Relaxed point defects in HgMg24O32Zn7 (P4/mmm)

Each is one defect in a periodic cell, named by the atoms that it adds and removes. Nearby atoms may have rearranged, and its site needn't be the most stable one. Unless it was free, the lattice is the bulk crystal's, which may come from another functional.

Zn in place of one O atom (Hg2Mg48O63Zn15, charge -1, atomic moments summing to 0.6 μB), loosely relaxed in r2SCAN:
128
Lattice="6.0053 6.0053 0 -6.0053 6.0053 0 0 0 17.01" pbc="T T T"
Hg 6.002 6.005 0.096
Mg -4.309 4.401 1.995
Mg 4.305 4.396 1.982
O -2.884 6.005 2.041
O 2.878 6.005 2.036
Mg -4.309 7.609 1.995
Mg 4.305 7.614 1.983
O -0.002 2.964 2.06
O -0.002 9.045 2.06
O 3.001 3.002 2.239
Mg -1.471 4.502 2.177
Mg 1.467 4.5 2.176
Mg -1.471 7.508 2.177
Mg 1.467 7.51 2.176
O 3.001 9.008 2.239
O -0.002 6.005 2.351
Zn 5.996 6.004 2.429
Zn 3.067 6.005 4.242
Zn -0.001 2.941 4.279
O -1.501 4.495 4.307
O 1.501 4.495 4.305
Zn -3.06 6.005 4.258
Mg 0.002 6.005 4.342
O -1.501 7.515 4.307
O 1.501 7.516 4.305
Zn -0.001 9.069 4.279
O -1.545 1.549 4.445
O 1.548 1.548 4.445
Mg -3.001 3.001 4.359
Mg 3.004 3.003 4.358
O -4.457 4.456 4.445
O -1.545 10.461 4.445
Mg -5.995 6.005 4.636
Mg -1.498 4.504 6.416
Mg 1.505 4.505 6.414
O 0.003 6.005 6.401
Mg -1.498 7.505 6.416
Mg 1.505 7.504 6.414
O -2.999 3.002 6.479
O 0.003 3.013 6.459
Mg -4.469 4.474 6.493
Mg 4.476 4.477 6.492
O -6.001 6.004 6.544
O -2.987 6.004 6.454
O 2.993 6.004 6.452
Mg -4.469 7.535 6.493
Mg 4.476 7.532 6.492
O -3 9.007 6.479
O 0.003 8.996 6.459
Mg -2.998 3.001 8.545
Zn 0.007 3.012 8.531
O -1.511 4.488 8.535
O 1.521 4.488 8.535
Zn -2.978 6.004 8.53
Zn 0.011 6.003 8.52
Zn 2.996 6.003 8.53
O -1.511 7.52 8.535
O 1.521 7.519 8.535
Mg -2.998 9.007 8.545
Zn 0.006 8.993 8.531
O -1.524 1.525 8.559
O -4.47 4.477 8.559
Zn -5.993 6.002 8.574
O -4.47 7.53 8.559
O -1.524 10.482 8.559
Mg -1.503 1.503 10.624
O -3 3.001 10.622
O 0.003 3.001 10.621
Mg -4.497 4.5 10.625
Mg -1.499 4.501 10.614
Mg 1.504 4.501 10.614
O -6.002 6.004 10.646
O -2.997 6.004 10.622
O 0.003 6.004 10.63
O 3.003 6.004 10.621
Mg -4.496 7.508 10.625
Mg -1.499 7.507 10.614
Mg 1.504 7.507 10.614
O -3 9.007 10.622
O 0.003 9.007 10.621
Mg -1.503 10.505 10.624
Mg -3.002 3.002 12.692
Zn 0.001 2.995 12.727
O -4.5 4.504 12.701
O -1.503 4.496 12.689
O 1.505 4.497 12.689
O 4.502 4.503 12.701
Mg -6.005 6.004 12.695
Zn -2.994 6.003 12.727
Mg 0.001 6.004 12.664
Zn 2.997 6.003 12.727
O -4.5 7.504 12.701
O -1.503 7.511 12.689
O 1.505 7.511 12.689
O 4.502 7.504 12.701
Mg -3.002 9.006 12.692
Zn 0.001 9.01 12.727
O -0.001 6.004 14.634
O 0 -0.001 14.691
O -3.004 3.003 14.716
O 3.002 3.001 14.716
O -0.001 3.01 14.849
Mg -4.497 4.501 14.808
Mg -1.502 4.496 14.79
Mg 1.5 4.495 14.789
Mg 4.496 4.5 14.808
Mg -4.497 7.508 14.808
Mg -1.502 7.513 14.79
Mg 1.5 7.514 14.789
Mg 4.496 7.509 14.808
O -0.001 8.999 14.849
O -2.981 6.004 14.85
O 2.981 6.005 14.85
Mg 3 3 16.802
Mg 3 9.009 16.802
Mg -0.001 2.968 16.945
O -4.318 4.337 16.872
O 4.313 4.333 16.871
Mg -3.004 6.005 16.938
Mg 3 6.005 16.936
O -4.318 7.672 16.872
O 4.314 7.677 16.871
Mg -0.001 9.041 16.945
O -1.582 4.398 16.963
O 1.579 4.397 16.961
Hg -0.001 6.005 16.997
O -1.582 7.612 16.963
O 1.579 7.613 16.961
